Relaxed point defects in ScSbSi2Se6 (R3)

Each is one defect in a periodic cell, named by the atoms that it adds and removes. Nearby atoms may have rearranged, and its site needn't be the most stable one. Unless it was free, the lattice is the bulk crystal's, which may come from another functional.

One interstitial Si atom (Sb5Sc5Se30Si11, charge +1, atomic moments summing to 0.6 μB), relaxed in r2SCAN+rVV10:
51
Lattice="0 -7.6391 -6.7085 9.9235 -5.7293 0 -3.3078 -9.5488 6.7085" pbc="T T T"
Si -0.019 -7.663 -5.577
Se 5.395 -9.506 -4.961
Se 2.226 -7.77 -4.997
Se 8.763 -15.249 -4.905
Se 5.546 -13.472 -4.931
Se 2.317 -11.375 -4.933
Se 8.924 -11.429 -4.932
Si 3.358 -9.565 -3.308
Se 7.719 -17.298 -1.764
Se 1.191 -13.299 -1.765
Se 1.086 -5.868 -1.798
Se 4.347 -15.239 -1.713
Se 7.791 -13.332 -1.746
Se 4.391 -11.564 -1.701
Se 1.022 -9.512 -1.684
Se 7.647 -9.511 -1.746
Se 4.494 -7.577 -1.652
Si 3.296 -17.19 -1.114
Si -0.016 -11.478 -1.102
Si 6.622 -11.474 -1.123
Si 3.257 -5.705 -1.11
Sb 0.016 -15.224 -0.077
Sb -0.042 -3.785 -0.077
Sc 6.62 -19.094 0.005
Sc 3.332 -13.397 0.046
Sc 6.65 -7.671 0.046
Sc -0.031 -7.619 0.028
Sb 6.618 -15.283 0.051
Sb 3.293 -9.549 0.343
Si 3.28 -17.14 1.161
Si 6.612 -11.472 1.152
Si -0.013 -11.441 1.166
Si 3.361 -5.726 1.17
Se -1.098 -5.788 1.74
Se 5.477 -17.309 1.778
Se 2.251 -15.218 1.803
Se -1.179 -13.314 1.776
Se 5.436 -13.316 1.82
Se 2.181 -11.598 1.847
Se -0.98 -9.48 1.829
Se 5.646 -9.497 1.86
Se 2.113 -7.524 1.878
Se 4.406 -15.375 4.935
Se 1.026 -13.374 4.899
Se -2.167 -11.388 4.872
Se 1.117 -9.624 4.874
Se -2.314 -7.569 4.929
Se 4.509 -11.384 4.95
Si 6.633 -15.26 5.564
Sc 0.009 -11.445 6.545
Sb 3.367 -13.442 6.633

One interstitial Si atom (Sb5Sc5Se30Si11, charge -1, atomic moments summing to 0.6 μB), relaxed in r2SCAN+rVV10:
51
Lattice="0 -7.6391 -6.7085 9.9235 -5.7293 0 -3.3078 -9.5488 6.7085" pbc="T T T"
Sb 6.611 -11.471 -6.658
Si 0.006 -7.711 -5.499
Se 5.551 -13.568 -4.975
Se 2.208 -7.88 -4.958
Se 8.938 -11.466 -4.862
Se 5.416 -9.468 -4.932
Se 2.742 -11.471 -4.626
Se 8.47 -15.012 -4.514
Si -0.323 -11.382 -4.125
Se 1.294 -5.989 -2.131
Se 4.288 -15.234 -1.759
Se 1.185 -13.424 -1.759
Se 1.061 -9.348 -1.762
Se 7.498 -17.239 -1.689
Se 4.499 -11.535 -1.692
Se 4.632 -7.617 -1.718
Se 7.789 -13.233 -1.616
Si -0.055 -11.416 -1.605
Se 7.894 -9.549 -1.497
Si 3.34 -5.79 -1.191
Si 3.265 -17.174 -1.113
Si 6.683 -11.375 -0.935
Sc 0.09 -7.366 -0.07
Sb -0.025 -15.302 -0.017
Sc 3.278 -13.387 -0.024
Sb 3.265 -9.547 -0.018
Sc 3.22 -2.021 -0.033
Sc 6.557 -19.098 0.065
Sb 6.601 -15.236 0.092
Sc 6.676 -7.732 0.052
Sb 0.712 -3.927 0.218
Si -0.036 -11.389 0.735
Si 3.285 -17.166 1.148
Si 3.369 -5.807 1.112
Si 6.465 -11.439 1.319
Se -1.174 -13.185 1.633
Se 2.099 -11.551 1.592
Se -0.93 -9.419 1.564
Se 5.463 -17.299 1.823
Se 2.265 -15.211 1.779
Se 2.093 -7.569 1.796
Se 5.288 -13.304 1.875
Se 5.502 -9.459 1.873
Se -1.337 -5.947 2.146
Se -2.062 -11.225 4.696
Se 4.393 -15.43 5.019
Se 1.046 -13.368 4.953
Se 4.424 -11.408 4.981
Se 1.066 -9.709 4.958
Se -2.404 -7.604 5.089
Si 6.602 -15.367 5.624

One interstitial Si atom (Sb5Sc5Se30Si11, charge -3, atomic moments summing to 0.6 μB), relaxed in r2SCAN+rVV10:
51
Lattice="0 -7.6391 -6.7085 9.9235 -5.7293 0 -3.3078 -9.5488 6.7085" pbc="T T T"
Sb 6.576 -11.491 -6.607
Si 0.003 -7.726 -5.52
Se 5.507 -13.574 -5.035
Se 2.211 -7.902 -5.015
Se 8.961 -11.467 -4.863
Se 5.394 -9.48 -4.937
Se 8.53 -15.056 -4.538
Se 2.874 -11.411 -4.451
Si -0.183 -11.428 -4.168
Se 1.352 -5.921 -2.266
Se 4.265 -15.238 -1.752
Se 1.101 -9.295 -1.75
Se 7.499 -17.212 -1.675
Se 1.204 -13.424 -1.743
Si -0.023 -11.377 -1.655
Se 4.62 -7.621 -1.698
Se 7.829 -13.206 -1.587
Se 4.502 -11.595 -1.608
Se 7.752 -9.523 -1.589
Si 3.326 -5.764 -1.194
Si 3.238 -17.176 -1.112
Si 6.686 -11.369 -0.909
Sb -0.037 -15.34 -0.049
Sc 3.266 -13.404 0.004
Sb 3.27 -9.521 -0.016
Sc 6.673 -7.73 0.049
Sc 0.154 -7.156 -0.015
Sc 3.016 -2.197 -0.042
Sc 6.554 -19.068 0.071
Sb 6.643 -15.214 0.082
Sb 0.8 -4.247 0.183
Si -0.041 -11.357 0.691
Si 3.273 -17.189 1.148
Si 3.22 -5.714 1.116
Si 6.488 -11.429 1.351
Se -0.918 -9.384 1.529
Se -1.176 -13.15 1.605
Se 2.078 -11.543 1.586
Se 5.451 -17.29 1.826
Se 2.243 -15.237 1.787
Se 2.135 -7.602 1.823
Se 5.288 -13.293 1.887
Se 5.525 -9.448 1.892
Se -1.364 -5.962 2.25
Se -2.072 -11.176 4.607
Se 4.382 -15.422 5.022
Se 1.101 -13.376 4.958
Se 4.414 -11.396 4.99
Se 1.03 -9.744 4.982
Se -2.435 -7.587 5.118
Si 6.6 -15.39 5.602

One interstitial Se atom (Sb5Sc5Se31Si10, charge +2), relaxed in r2SCAN+rVV10:
51
Lattice="0 -7.6391 -6.7085 9.9235 -5.7293 0 -3.3078 -9.5488 6.7085" pbc="T T T"
Si 0.211 -7.95 -5.526
Se 5.579 -13.455 -4.964
Se 2.374 -11.42 -4.95
Se 5.343 -9.495 -5.04
Se 2.384 -7.835 -4.998
Se 8.853 -15.487 -4.923
Se 8.978 -12.489 -3.997
Se 7.705 -17.097 -1.849
Se 1.154 -13.27 -1.792
Se 4.337 -15.215 -1.738
Se 4.4 -11.574 -1.74
Se 1.034 -9.473 -1.7
Se 4.553 -7.673 -1.719
Se 1.16 -5.933 -1.702
Se 7.671 -9.605 -1.647
Se 7.686 -13.418 -1.474
Si 3.281 -17.176 -1.209
Si -0.028 -11.415 -1.143
Si 3.364 -5.834 -1.1
Si 6.547 -11.477 -0.986
Sc 6.715 -18.997 -0.299
Sb 0.031 -15.288 -0.062
Sc 3.255 -13.374 -0.012
Sb 3.295 -9.584 0.078
Sc 6.632 -7.711 0.075
Sb 0.055 -3.963 0.081
Sb 6.532 -15.216 0.177
Sc 0.023 -7.72 0.162
Si 3.244 -17.196 1.058
Si -0.082 -11.498 1.122
Si 3.357 -5.76 1.169
Si 6.592 -11.467 1.274
Se 5.175 -20.055 1.634
Se 5.488 -17.329 1.719
Se -1.284 -13.369 1.685
Se 2.287 -15.248 1.76
Se 2.114 -11.616 1.755
Se 5.358 -13.322 1.866
Se -1.063 -9.564 1.873
Se 5.596 -9.502 1.888
Se 2.171 -7.588 1.871
Se -1.117 -5.901 1.857
Se 4.421 -11.408 4.837
Se 1.086 -9.663 4.838
Se 1.013 -13.424 4.858
Se -2.317 -7.676 4.922
Se 4.39 -15.464 4.985
Se -2.206 -11.468 4.993
Si 6.567 -15.304 5.645
Sb 3.187 -13.353 6.567
Sc 0.01 -11.487 6.595

One interstitial Se atom (Sb5Sc5Se31Si10, charge +4), relaxed in r2SCAN+rVV10:
51
Lattice="0 -7.6391 -6.7085 9.9235 -5.7293 0 -3.3078 -9.5488 6.7085" pbc="T T T"
Si -0.012 -7.693 -5.528
Se 2.236 -11.378 -4.993
Se 2.279 -7.778 -4.976
Se 8.78 -15.301 -4.91
Se 5.536 -13.432 -4.932
Se 8.924 -11.454 -4.922
Se 5.401 -9.536 -4.945
Se 3.361 -9.602 -3.344
Se 1.069 -5.868 -1.854
Se 7.71 -17.298 -1.795
Se 7.791 -13.332 -1.769
Se 4.304 -15.25 -1.68
Se 1.177 -13.347 -1.742
Se 4.424 -11.547 -1.723
Se 1.034 -9.543 -1.707
Se 7.664 -9.48 -1.745
Se 4.502 -7.534 -1.596
Si 3.281 -17.226 -1.107
Si -0.04 -11.498 -1.115
Si 6.67 -11.459 -1.129
Si 3.222 -5.658 -1.145
Sb 0.009 -15.162 -0.058
Sb -0.062 -3.847 -0.094
Sc 6.628 -19.081 -0.003
Sb 6.612 -15.298 0.049
Sc -0.031 -7.623 0.01
Sc 3.296 -13.431 0.099
Sc 6.639 -7.642 0.098
Sb 3.29 -9.53 0.369
Si 3.298 -17.113 1.183
Si 6.584 -11.462 1.151
Si -0.016 -11.421 1.157
Si 3.358 -5.744 1.151
Se -1.116 -5.784 1.714
Se 5.479 -17.304 1.809
Se 2.24 -15.215 1.843
Se -1.176 -13.301 1.773
Se 5.425 -13.313 1.804
Se 2.177 -11.587 1.842
Se -0.982 -9.454 1.798
Se 5.639 -9.493 1.881
Se 2.103 -7.525 1.876
Se 1.048 -13.362 4.887
Se -2.169 -11.401 4.87
Se 4.525 -11.385 4.928
Se 1.107 -9.619 4.88
Se -2.296 -7.565 4.927
Se 4.435 -15.357 4.989
Si 6.687 -15.251 5.602
Sc 0.014 -11.458 6.498
Sb 3.431 -13.436 6.615

One interstitial Se atom (Sb5Sc5Se31Si10, charge -2), loosely relaxed in r2SCAN+rVV10:
51
Lattice="0 -7.6391 -6.7085 9.9235 -5.7293 0 -3.3078 -9.5488 6.7085" pbc="T T T"
Sc 3.406 -9.702 -6.362
Sb 6.42 -11.7 -6.272
Si 0.009 -7.662 -5.578
Se 8.737 -15.25 -5.041
Se 5.526 -8.982 -4.889
Se 2.188 -7.745 -4.881
Se 8.989 -11.442 -4.844
Se 4.439 -11.462 -4.461
Se 7.348 -9.7 -2.173
Se 4.338 -15.105 -1.788
Se 7.822 -13.334 -1.822
Se 1.145 -5.855 -1.771
Se 7.745 -17.345 -1.745
Se 1.182 -13.31 -1.695
Se 1.026 -9.521 -1.707
Se 4.419 -7.574 -1.745
Se 4.279 -11.546 -1.424
Si 6.572 -11.527 -1.18
Si 3.363 -17.077 -1.12
Si 0.009 -11.461 -1.07
Si 3.318 -5.701 -1.01
Sc 6.755 -7.827 -0.319
Sb -0.127 -3.776 -0.262
Sc 6.566 -19.117 0.042
Sb 6.672 -15.269 -0.038
Sc 0.038 -7.626 0.001
Sb 0.008 -15.33 0.064
Sc 3.275 -13.367 0.134
Sb 3.335 -9.468 0.217
Si 3.454 -16.855 1.122
Si 6.646 -11.552 1.081
Si -0.008 -11.439 1.193
Si 3.335 -5.621 1.271
Se 5.629 -6.478 1.508
Se 1.666 -3.816 1.543
Se 5.739 -9.567 1.717
Se -1.099 -5.841 1.683
Se 5.622 -17.192 1.771
Se 5.471 -13.363 1.81
Se -1.204 -13.273 1.843
Se -0.988 -9.449 1.784
Se 2.329 -15.045 1.921
Se 2.174 -11.512 1.877
Se 2.083 -7.481 1.888
Se 4.495 -15.387 4.866
Se -1.985 -11.364 4.989
Se -2.245 -7.589 5.01
Se 1.088 -13.34 5.075
Se 4.489 -11.331 5.057
Se 1.132 -9.67 5.068
Si 6.652 -15.297 5.576

One interstitial Se atom (Sb5Sc5Se31Si10, charge -4), loosely relaxed in r2SCAN+rVV10:
51
Lattice="0 -7.6391 -6.7085 9.9235 -5.7293 0 -3.3078 -9.5488 6.7085" pbc="T T T"
Sc 3.595 -9.729 -6.298
Si -0.009 -7.572 -5.668
Se 8.644 -15.092 -5.035
Se 8.949 -11.369 -5.03
Se 1.811 -11.39 -4.92
Se 2.176 -7.722 -4.946
Se 4.852 -11.65 -4.83
Se 5.505 -8.909 -4.576
Se 7.749 -13.289 -1.985
Se 7.805 -17.348 -1.857
Se 7.496 -9.519 -1.883
Se 1.087 -9.501 -1.758
Se 4.332 -7.489 -1.782
Se 1.055 -5.773 -1.773
Se 4.211 -15.076 -1.67
Se 1.202 -13.289 -1.718
Se 4.3 -11.389 -1.58
Si 6.548 -11.474 -1.255
Si 3.342 -17.115 -1.059
Si 0.05 -11.407 -1.147
Si 3.241 -5.662 -1.005
Sc -0.037 -7.674 -0.176
Sc 6.608 -7.478 -0.194
Sb 6.458 -4.423 -0.157
Sc 6.578 -19.126 -0.117
Sb 6.615 -15.308 -0.142
Sb -0.09 -3.768 -0.071
Sb 0.032 -15.295 0.074
Sc 3.29 -13.194 0.059
Sb 3.549 -9.121 0.538
Si 6.695 -11.671 0.985
Si 0.011 -11.425 1.113
Si 3.402 -16.91 1.191
Si 3.253 -5.612 1.297
Se 5.646 -17.232 1.637
Se -1.077 -5.945 1.601
Se 5.49 -13.446 1.71
Se -1.217 -13.26 1.737
Se -1.068 -9.491 1.682
Se 2.358 -14.954 1.804
Se 5.89 -9.8 1.844
Se 1.731 -7.436 1.787
Se 4.942 -7.147 1.8
Se 2.159 -11.451 1.859
Se 4.71 -15.557 4.525
Se 1 -13.355 4.944
Se 4.566 -11.184 4.894
Se -2.177 -7.629 4.917
Se -1.873 -11.441 5.088
Se 1.129 -9.737 5.126
Si 6.732 -15.347 5.481

One interstitial Se atom (Sb5Sc5Se31Si10, charge +1, atomic moments summing to 0.7 μB), relaxed in r2SCAN+rVV10:
51
Lattice="0 -7.6391 -6.7085 9.9235 -5.7293 0 -3.3078 -9.5488 6.7085" pbc="T T T"
Si 0.174 -8.008 -5.524
Se 8.885 -15.609 -4.981
Se 5.568 -13.456 -4.962
Se 2.353 -11.444 -4.981
Se 5.333 -9.477 -5.024
Se 2.348 -7.852 -4.991
Se 8.793 -12.627 -4.087
Se 7.723 -17.128 -1.856
Se 1.154 -13.291 -1.766
Se 1.184 -6.014 -1.793
Se 4.322 -15.192 -1.725
Se 4.41 -11.595 -1.738
Se 7.635 -9.59 -1.674
Se 1.041 -9.499 -1.712
Se 4.571 -7.676 -1.723
Se 7.734 -13.394 -1.445
Si 3.267 -17.147 -1.19
Si -0.024 -11.428 -1.134
Si 3.364 -5.831 -1.132
Si 6.558 -11.472 -0.988
Sc 6.679 -18.968 -0.254
Sb -0.006 -15.281 -0.027
Sc 3.256 -13.369 0.009
Sb 0.073 -4.001 -0.025
Sb 3.313 -9.578 0.067
Sc 0.047 -7.713 0.136
Sc 6.648 -7.697 0.071
Sb 6.543 -15.212 0.187
Si 3.23 -17.169 1.074
Si -0.061 -11.48 1.13
Si 3.36 -5.772 1.133
Si 6.604 -11.458 1.269
Se 5.282 -20.028 1.719
Se 5.443 -17.26 1.741
Se -1.275 -13.331 1.709
Se 2.258 -15.228 1.777
Se 2.134 -11.594 1.766
Se -1.101 -5.901 1.836
Se 5.368 -13.309 1.874
Se -1.028 -9.538 1.87
Se 5.598 -9.498 1.886
Se 2.18 -7.599 1.855
Se 1.017 -13.413 4.874
Se -2.185 -11.453 4.948
Se 4.42 -11.362 4.854
Se 1.071 -9.643 4.859
Se 4.392 -15.452 4.999
Se -2.345 -7.662 4.969
Si 6.563 -15.325 5.649
Sc 0 -11.501 6.59
Sb 3.241 -13.28 6.658

One interstitial Se atom (Sb5Sc5Se31Si10, charge +3, atomic moments summing to 0.7 μB), loosely relaxed in r2SCAN+rVV10:
51
Lattice="0 -7.6391 -6.7085 9.9235 -5.7293 0 -3.3078 -9.5488 6.7085" pbc="T T T"
Si -0.012 -7.701 -5.522
Se 2.14 -11.456 -5.109
Se 2.279 -7.774 -4.978
Se 8.802 -15.293 -4.877
Se 5.508 -13.416 -4.907
Se 8.929 -11.456 -4.938
Se 5.37 -9.552 -4.931
Se 3.426 -9.532 -3.381
Se 1.117 -5.899 -1.851
Se 7.717 -17.295 -1.784
Se 7.538 -9.479 -1.793
Se 4.287 -15.26 -1.661
Se 1.17 -13.339 -1.725
Se 7.784 -13.318 -1.747
Se 4.397 -11.609 -1.749
Se 1.023 -9.523 -1.707
Se 4.644 -7.455 -1.56
Si 3.278 -17.237 -1.076
Si -0.033 -11.471 -1.109
Si 6.614 -11.455 -1.126
Si 3.282 -5.681 -1.138
Sb 0 -15.17 -0.073
Sb -0.074 -3.886 -0.146
Sc 6.608 -19.074 -0.002
Sc -0.018 -7.628 0.01
Sb 6.625 -15.279 0.051
Sc 3.306 -13.407 0.106
Sc 6.656 -7.633 0.153
Sb 3.331 -9.501 0.326
Si 6.594 -11.461 1.147
Si 3.329 -5.742 1.122
Si 3.285 -17.119 1.21
Si -0.008 -11.418 1.161
Se -1.113 -5.803 1.723
Se 5.463 -17.318 1.829
Se 2.24 -15.207 1.846
Se -1.181 -13.292 1.766
Se 5.434 -13.318 1.817
Se 2.192 -11.559 1.833
Se -0.98 -9.455 1.805
Se 5.643 -9.498 1.901
Se 2.12 -7.556 1.854
Se 1.041 -13.341 4.877
Se -2.153 -11.385 4.855
Se 4.522 -11.384 4.928
Se 1.107 -9.633 4.915
Se -2.295 -7.543 4.919
Se 4.47 -15.363 5.003
Si 6.715 -15.243 5.608
Sc -0.032 -11.498 6.516
Sb 3.402 -13.465 6.597

One interstitial Se atom (Sb5Sc5Se31Si10, charge -1, atomic moments summing to 0.7 μB), loosely relaxed in r2SCAN+rVV10:
51
Lattice="0 -7.6391 -6.7085 9.9235 -5.7293 0 -3.3078 -9.5488 6.7085" pbc="T T T"
Sc 3.327 -9.748 -6.431
Si 0.027 -7.678 -5.625
Se 8.717 -15.228 -5.082
Se 5.681 -9.407 -5.004
Se 8.993 -11.435 -4.948
Se 2.205 -7.763 -4.916
Se 3.79 -11.355 -4.226
Se 7.229 -9.632 -2.1
Se 7.836 -13.301 -1.777
Se 1.151 -5.873 -1.821
Se 7.78 -17.301 -1.736
Se 4.324 -15.147 -1.709
Se 1.231 -13.297 -1.668
Se 1.048 -9.502 -1.686
Se 4.404 -7.576 -1.675
Se 4.326 -11.636 -1.304
Si 3.354 -17.128 -1.097
Si 6.583 -11.529 -1.078
Si 0.049 -11.448 -1.053
Si 3.306 -5.675 -1.003
Sb -0.191 -3.764 -0.543
Sc 6.692 -7.735 -0.165
Sc 6.672 -19.1 0.021
Sb 0.036 -15.338 0.049
Sb 6.691 -15.25 0.01
Sc 0.042 -7.603 0.035
Sb 6.678 -3.906 0.028
Sc 3.276 -13.434 0.247
Sb 3.335 -9.484 0.256
Si 3.475 -17.067 1.152
Si 6.661 -11.487 1.178
Si 0.017 -11.442 1.211
Si 3.379 -5.608 1.277
Se 1.493 -3.759 1.377
Se 5.679 -6.111 1.574
Se -1.067 -5.765 1.682
Se 5.66 -17.24 1.775
Se -1.168 -13.295 1.836
Se 5.71 -9.495 1.805
Se -0.957 -9.445 1.808
Se 5.5 -13.337 1.878
Se 2.183 -11.556 1.929
Se 2.127 -7.462 1.894
Se 2.316 -15.278 1.956
Se 4.487 -15.414 4.849
Se -1.997 -11.34 4.864
Se 1.047 -13.328 5.015
Se 4.547 -11.34 4.993
Se -2.21 -7.581 4.963
Se 1.127 -9.705 5.079
Si 6.683 -15.276 5.528

One interstitial Se atom (Sb5Sc5Se31Si10, charge -3, atomic moments summing to 0.6 μB), loosely relaxed in r2SCAN+rVV10:
51
Lattice="0 -7.6391 -6.7085 9.9235 -5.7293 0 -3.3078 -9.5488 6.7085" pbc="T T T"
Sc 3.521 -9.71 -6.284
Si -0.008 -7.593 -5.654
Se 8.643 -15.117 -5.049
Se 1.756 -11.398 -4.965
Se 8.941 -11.377 -5.001
Se 2.165 -7.705 -4.924
Se 4.749 -11.648 -4.727
Se 5.519 -8.961 -4.659
Se 7.759 -13.298 -1.964
Se 7.803 -17.358 -1.854
Se 7.468 -9.563 -1.933
Se 1.094 -9.502 -1.761
Se 4.395 -7.436 -1.83
Se 1.082 -5.774 -1.804
Se 4.243 -15.126 -1.728
Se 1.206 -13.3 -1.737
Se 4.289 -11.397 -1.538
Si 6.546 -11.496 -1.224
Si 0.058 -11.417 -1.155
Si 3.327 -17.127 -1.072
Si 3.253 -5.644 -1.031
Sc -0.017 -7.668 -0.163
Sc 6.648 -7.572 -0.244
Sc 6.601 -19.115 -0.08
Sb 6.636 -15.312 -0.142
Sb -0.094 -3.77 -0.119
Sc 3.29 -13.24 0.049
Sb 6.497 -4.241 -0.002
Sb 0.03 -15.292 0.053
Sb 3.564 -9.18 0.463
Si 6.695 -11.678 1.021
Si 0.024 -11.415 1.106
Si 3.411 -16.902 1.175
Si 3.224 -5.626 1.27
Se -1.064 -5.926 1.61
Se 5.641 -17.217 1.667
Se 5.487 -13.466 1.711
Se -1.04 -9.472 1.679
Se 5.04 -7.063 1.691
Se 2.338 -14.977 1.809
Se -1.193 -13.252 1.751
Se 2.188 -11.443 1.824
Se 1.796 -7.446 1.817
Se 5.859 -9.795 1.856
Se 4.633 -15.505 4.616
Se -2.205 -7.611 4.922
Se 1.02 -13.295 4.995
Se -1.913 -11.415 5.049
Se 4.514 -11.285 4.957
Se 1.113 -9.734 5.116
Si 6.714 -15.326 5.495

Sc in place of one Sb atom (Sb4Sc6Se30Si10, charge -2, atomic moments summing to 1.3 μB), relaxed in r2SCAN+rVV10:
50
Lattice="0 -7.6391 -6.7085 9.9235 -5.7293 0 -3.3078 -9.5488 6.7085" pbc="T T T"
Si 0.03 -7.607 -5.541
Se 2.241 -7.621 -4.967
Se 8.76 -15.205 -4.898
Se 5.492 -13.473 -4.925
Se 2.299 -11.376 -4.902
Se 8.907 -11.392 -4.913
Se 5.458 -9.503 -4.907
Se 7.696 -17.283 -1.77
Se 7.797 -13.29 -1.753
Se 4.377 -11.578 -1.775
Se 4.361 -15.258 -1.744
Se 1.098 -13.391 -1.727
Se 1.011 -9.52 -1.744
Se 7.606 -9.505 -1.719
Se 4.515 -7.53 -1.743
Se 1.11 -5.837 -1.744
Si 3.306 -17.198 -1.132
Si -0.021 -11.49 -1.137
Si 6.579 -11.463 -1.123
Si 3.316 -5.692 -1.11
Sb 3.32 -20.979 0.011
Sc 6.695 -19.144 0
Sc 0.018 -18.985 0.022
Sc 0.016 -15.283 0
Sc 3.22 -13.443 -0.01
Sb 3.303 -9.572 -0.004
Sc -0.006 -7.669 0.01
Sc 6.642 -7.632 0.039
Sb 6.597 -15.296 0.054
Sb 0.028 -3.812 0.057
Si 3.305 -17.183 1.137
Si 0.002 -11.484 1.132
Si 6.578 -11.486 1.142
Si 3.295 -5.7 1.155
Se 2.209 -15.267 1.727
Se -1.102 -13.393 1.732
Se 2.212 -11.548 1.738
Se 5.527 -17.288 1.755
Se 5.387 -13.328 1.789
Se -0.991 -9.521 1.803
Se 5.604 -9.514 1.793
Se 2.112 -7.56 1.786
Se -1.144 -5.87 1.761
Se 4.421 -15.399 4.985
Se 1.012 -13.291 4.965
Se -2.136 -11.421 4.984
Se 4.497 -11.428 4.965
Se 1.094 -9.561 4.982
Se -2.2 -7.64 5.001
Si 6.63 -15.279 5.61

Sc in place of one Sb atom (Sb4Sc6Se30Si10, charge -1, atomic moments summing to 0.7 μB), relaxed in r2SCAN+rVV10:
50
Lattice="0 -7.6391 -6.7085 9.9235 -5.7293 0 -3.3078 -9.5488 6.7085" pbc="T T T"
Si 0.016 -7.61 -5.53
Se 2.246 -7.623 -5.005
Se 8.755 -15.209 -4.891
Se 5.498 -13.471 -4.936
Se 2.308 -11.382 -4.893
Se 8.907 -11.381 -4.918
Se 5.458 -9.493 -4.894
Se 7.697 -17.293 -1.776
Se 7.805 -13.293 -1.75
Se 4.388 -11.585 -1.776
Se 1.007 -9.52 -1.757
Se 1.106 -5.843 -1.753
Se 4.339 -15.263 -1.75
Se 1.107 -13.388 -1.695
Se 7.613 -9.508 -1.721
Se 4.515 -7.534 -1.746
Si 3.297 -17.196 -1.12
Si -0.024 -11.479 -1.145
Si 6.59 -11.465 -1.118
Si 3.311 -5.696 -1.117
Sb 3.315 -20.988 0.014
Sc 6.664 -19.126 0.001
Sc 0.018 -19.03 0.036
Sc 0.029 -15.288 -0.001
Sb 6.603 -15.292 0.041
Sc 3.255 -13.418 -0.011
Sb 3.302 -9.561 0.001
Sc 0.001 -7.665 0.008
Sc 6.636 -7.636 0.036
Sb 0.015 -3.817 0.054
Si 3.302 -17.183 1.143
Si -0.006 -11.479 1.118
Si 6.589 -11.482 1.145
Si 3.299 -5.704 1.146
Se 2.226 -15.259 1.737
Se -1.113 -13.395 1.726
Se 2.198 -11.56 1.738
Se 5.516 -17.284 1.765
Se 5.389 -13.324 1.785
Se -0.993 -9.524 1.805
Se 5.609 -9.511 1.791
Se 2.115 -7.561 1.788
Se -1.133 -5.877 1.768
Se 4.49 -11.41 4.95
Se 4.424 -15.397 4.975
Se 1.007 -13.29 4.964
Se -2.122 -11.405 4.994
Se 1.091 -9.585 4.971
Se -2.204 -7.628 5.019
Si 6.621 -15.277 5.626

Sc in place of one Sb atom (Sb4Sc6Se30Si10, charge -3, atomic moments summing to 0.6 μB), relaxed in r2SCAN+rVV10:
50
Lattice="0 -7.6391 -6.7085 9.9235 -5.7293 0 -3.3078 -9.5488 6.7085" pbc="T T T"
Si 0.031 -7.594 -5.514
Se 2.257 -7.607 -4.976
Se 8.76 -15.209 -4.893
Se 5.494 -13.462 -4.917
Se 2.3 -11.371 -4.895
Se 8.893 -11.366 -4.925
Se 5.465 -9.503 -4.901
Se 7.678 -17.271 -1.769
Se 7.798 -13.306 -1.757
Se 4.373 -11.577 -1.772
Se 4.368 -15.264 -1.741
Se 1.101 -13.421 -1.715
Se 1.031 -9.516 -1.741
Se 7.622 -9.508 -1.717
Se 4.505 -7.528 -1.742
Se 1.106 -5.826 -1.735
Si -0.023 -11.499 -1.181
Si 3.302 -17.197 -1.13
Si 6.584 -11.47 -1.136
Si 3.314 -5.69 -1.104
Sb 3.325 -20.979 0.003
Sc 6.717 -19.15 -0.005
Sc 0.021 -18.968 0.031
Sc 0.015 -15.283 0
Sc 3.212 -13.444 -0.017
Sb 3.293 -9.571 -0.01
Sc -0.01 -7.686 -0.003
Sc 6.653 -7.631 0.046
Sb 6.594 -15.316 0.062
Sb 0.014 -3.806 0.065
Si 3.3 -17.181 1.143
Si 0.002 -11.488 1.098
Si 6.577 -11.491 1.133
Si 3.298 -5.697 1.163
Se 2.207 -15.266 1.731
Se -1.096 -13.389 1.734
Se 2.208 -11.545 1.729
Se 5.523 -17.278 1.762
Se 5.383 -13.33 1.78
Se -0.991 -9.53 1.797
Se 5.593 -9.527 1.785
Se 2.118 -7.56 1.783
Se -1.143 -5.873 1.754
Se 4.416 -15.391 4.995
Se 1.012 -13.291 4.972
Se -2.139 -11.422 5.006
Se 4.488 -11.43 4.964
Se 1.094 -9.562 4.978
Se -2.192 -7.642 5
Si 6.628 -15.273 5.628

Sc in place of one Si atom (Sb5Sc6Se30Si9, charge +1), loosely relaxed in r2SCAN+rVV10:
50
Lattice="0 -7.6391 -6.7085 9.9235 -5.7293 0 -3.3078 -9.5488 6.7085" pbc="T T T"
Se 2.042 -7.7 -5.252
Se 8.983 -11.533 -5.21
Se 8.782 -15.188 -5.125
Se 5.491 -13.515 -4.961
Se 2.354 -11.412 -4.909
Se 5.389 -9.416 -4.883
Sc 0.007 -7.663 -3.607
Se 7.666 -17.309 -1.865
Se 4.316 -15.271 -1.762
Se 1.182 -13.271 -1.833
Se 7.84 -13.266 -1.788
Se 4.445 -11.556 -1.81
Se 0.964 -9.494 -1.76
Se 7.68 -9.451 -1.79
Se 4.531 -7.578 -1.832
Se 1.112 -5.887 -1.755
Si -0.085 -11.476 -1.192
Si 6.647 -11.38 -1.188
Si 3.353 -5.765 -1.156
Si 3.271 -17.22 -1.142
Sc 6.641 -19.079 -0.075
Sb 0.018 -15.174 -0.075
Sc 6.594 -7.63 -0.055
Sc 3.326 -13.385 -0.032
Sb 3.419 -9.57 0.044
Sb 6.553 -3.864 -0.028
Sb 6.529 -15.368 0.078
Sc -0.02 -7.657 0.12
Sb 0.061 -3.743 0.081
Si 3.266 -17.151 1.124
Si 6.636 -11.513 1.087
Si -0.011 -11.435 1.085
Si 3.298 -5.752 1.12
Se 5.506 -17.287 1.74
Se -1.185 -13.286 1.744
Se 2.195 -11.568 1.695
Se 5.598 -9.545 1.739
Se 2.367 -15.167 1.788
Se 5.406 -13.32 1.759
Se -1.024 -9.53 1.826
Se 2.141 -7.604 1.802
Se -1.148 -5.9 1.83
Se 0.995 -13.339 4.893
Se 4.473 -11.423 4.937
Se 1.084 -9.681 4.892
Se -2.332 -7.75 5.192
Se 4.629 -15.338 5.266
Se -2.25 -11.241 5.292
Si -3.258 -9.456 6.588
Sc 0.054 -11.49 6.694
